Relaxed surfaces of ThZrIr2Sb2 (R3m)

Miller indices refer to the conventional cell with roughly a = 4.6 Å, c = 22.9 Å. A slab's termination, or an adsorbate's site, needn't be the most stable one. Unless it was free, the lattice is the bulk crystal's, which may come from another functional.

A (0001) slab (4 Ir, 4 Sb, 2 Th and 2 Zr atoms), relaxed in r2SCAN+rVV10 with the first 6 atoms held:
12
Lattice="4.5664 0 0 -2.2832 3.9546 0 0 0 28.9169" pbc="T T F"
Sb 2.283 1.318 11.37
Ir 0 2.636 12.237
Th 0 0 13.412
Sb 0 2.636 15.505
Ir 0 0 16.37
Zr 2.283 1.318 17.27
Sb 0 0 7.972
Ir 2.283 1.318 8.731
Zr 0 2.636 9.561
Sb 0 0 19.08
Ir 2.283 1.318 19.989
Th 0 2.636 21.159

A (11-20) slab (10 Ir, 10 Sb, 5 Th and 5 Zr atoms), relaxed in r2SCAN+rVV10:
30
Lattice="7.9093 0 0 2.6364 7.6947 0 0 0 24.7529" pbc="T T F"
Sb 7.941 5.624 7.588
Th 0.029 0.001 7.728
Sb 2.721 2.149 7.721
Zr 5.301 3.819 8
Ir 5.233 6.453 8.007
Ir 7.881 2.864 8.104
Ir 9.279 6.665 10.009
Th 6.517 7.651 9.985
Sb 6.557 1.924 10.149
Ir 3.999 2.956 10.143
Zr 9.194 3.839 10.082
Sb 3.868 5.618 10.121
Sb 2.645 2.043 12.376
Ir 7.907 2.936 12.376
Zr 5.304 3.845 12.376
Sb 7.914 5.667 12.376
Ir 5.272 6.506 12.376
Th 2.654 7.681 12.376
Sb 6.557 1.924 14.604
Ir 3.999 2.956 14.61
Sb 3.868 5.618 14.632
Zr 9.194 3.839 14.671
Ir 9.279 6.665 14.744
Th 6.517 7.651 14.768
Ir 7.881 2.864 16.649
Ir 5.233 6.453 16.746
Zr 5.301 3.819 16.753
Th 0.029 0.001 17.025
Sb 2.721 2.149 17.032
Sb 7.941 5.624 17.165

A (01-18) slab (10 Ir, 10 Sb, 5 Th and 5 Zr atoms), relaxed in r2SCAN+rVV10 with the first 6 atoms held:
30
Lattice="4.5664 0 0 0 13.0545 0 0 0 25.2526" pbc="T T F"
Sb 2.283 0.399 12.548
Ir 0 1.976 12.472
Th 2.283 3.733 12.644
Ir 0 8.671 12.703
Zr 2.283 10.266 12.653
Sb 2.283 7.096 12.781
Sb 2.283 6.783 7.769
Th 2.283 10.255 7.934
Sb 2.283 0.482 8.01
Zr 2.283 3.636 8.117
Ir 0 2.068 8.274
Ir 0 8.68 8.251
Ir 2.283 5.165 10.184
Zr 0 0.422 10.286
Sb 0 3.672 10.271
Th 0 6.998 10.281
Ir 2.283 11.817 10.347
Sb 0 10.334 10.435
Sb 0 10.301 14.867
Ir 2.283 11.776 14.874
Th 0 0.594 15.042
Sb 0 4.006 15.022
Ir 2.283 5.472 15.015
Zr 0 7.119 14.997
Ir 0 8.687 16.99
Ir 0 2.377 17.054
Zr 2.283 3.861 17.144
Th 2.283 10.331 17.327
Sb 2.283 6.941 17.4
Sb 2.283 0.674 17.553

A (01-15) slab (10 Ir, 10 Sb, 5 Th and 5 Zr atoms), relaxed in r2SCAN+rVV10 with the first 12 atoms held:
30
Lattice="4.5664 0 0 2.2832 10.1316 0 0 0 29.8022" pbc="T T F"
Th 4.566 9.955 12.308
Ir 2.283 8.205 12.545
Sb 4.566 6.689 12.982
Zr 4.566 3.611 13.817
Ir 2.283 2.07 14.232
Sb 4.566 0.555 14.671
Th 2.283 7.383 15.312
Ir 4.566 5.633 15.548
Sb 2.283 4.116 15.985
Zr 2.283 1.038 16.82
Ir 2.283 9.629 17.236
Sb 4.566 8.114 17.674
Zr 4.566 8.789 8.112
Ir 2.283 7.407 8.516
Sb 4.566 5.769 8.567
Th 4.566 2.58 9.113
Ir 2.283 0.877 9.67
Sb 2.283 9.475 10.043
Zr 2.283 6.171 10.821
Ir 4.566 4.572 11.218
Sb 2.283 3.085 11.596
Th 4.566 4.843 18.348
Ir 2.283 3.039 18.64
Sb 4.566 1.567 18.963
Zr 2.283 8.56 19.798
Ir 4.566 7.125 20.157
Sb 2.283 5.552 20.72
Ir 4.566 0.512 21.392
Th 2.283 2.332 21.356
Sb 4.566 9.252 21.826

A (11-20) slab (16 Ir, 16 Sb, 8 Th and 8 Zr atoms), relaxed in r2SCAN+rVV10 with the first 12 atoms held:
48
Lattice="7.9093 0 0 2.6364 7.6947 0 0 0 31.6025" pbc="T T F"
Sb 6.591 2.07 14.66
Ir 3.955 2.935 14.66
Zr 1.318 3.835 14.66
Sb 3.955 5.629 14.66
Ir 9.228 6.497 14.66
Th 6.591 7.672 14.66
Sb 2.636 2.07 16.943
Ir 7.909 2.935 16.943
Zr 5.273 3.835 16.943
Sb 7.909 5.629 16.943
Ir 5.273 6.497 16.943
Th 2.636 7.672 16.943
Sb 7.952 5.641 7.592
Th 0.036 0.018 7.73
Sb 2.731 2.171 7.725
Zr 5.311 3.838 8.01
Ir 5.241 6.472 8.007
Ir 7.889 2.881 8.108
Ir 9.288 6.689 10.021
Th 6.527 7.67 9.98
Zr 9.203 3.853 10.083
Sb 3.874 5.641 10.124
Sb 6.57 1.939 10.159
Ir 4.004 2.971 10.156
Sb 7.916 5.659 12.337
Sb 2.645 2.065 12.379
Ir 7.912 2.946 12.387
Zr 5.292 3.85 12.396
Ir 5.279 6.514 12.375
Th 2.651 7.688 12.403
Sb 6.599 2.065 19.223
Ir 3.957 2.946 19.216
Zr 1.338 3.85 19.206
Ir 9.233 6.514 19.227
Th 6.606 7.688 19.2
Sb 3.961 5.659 19.265
Sb 2.615 1.939 21.444
Ir 7.959 2.971 21.446
Zr 5.248 3.853 21.519
Sb 7.829 5.641 21.478
Ir 5.333 6.689 21.581
Th 10.482 7.67 21.623
Ir 3.934 2.881 23.495
Zr 1.356 3.838 23.592
Ir 9.196 6.472 23.596
Th 3.991 0.018 23.873
Sb 6.685 2.171 23.877
Sb 3.997 5.641 24.011
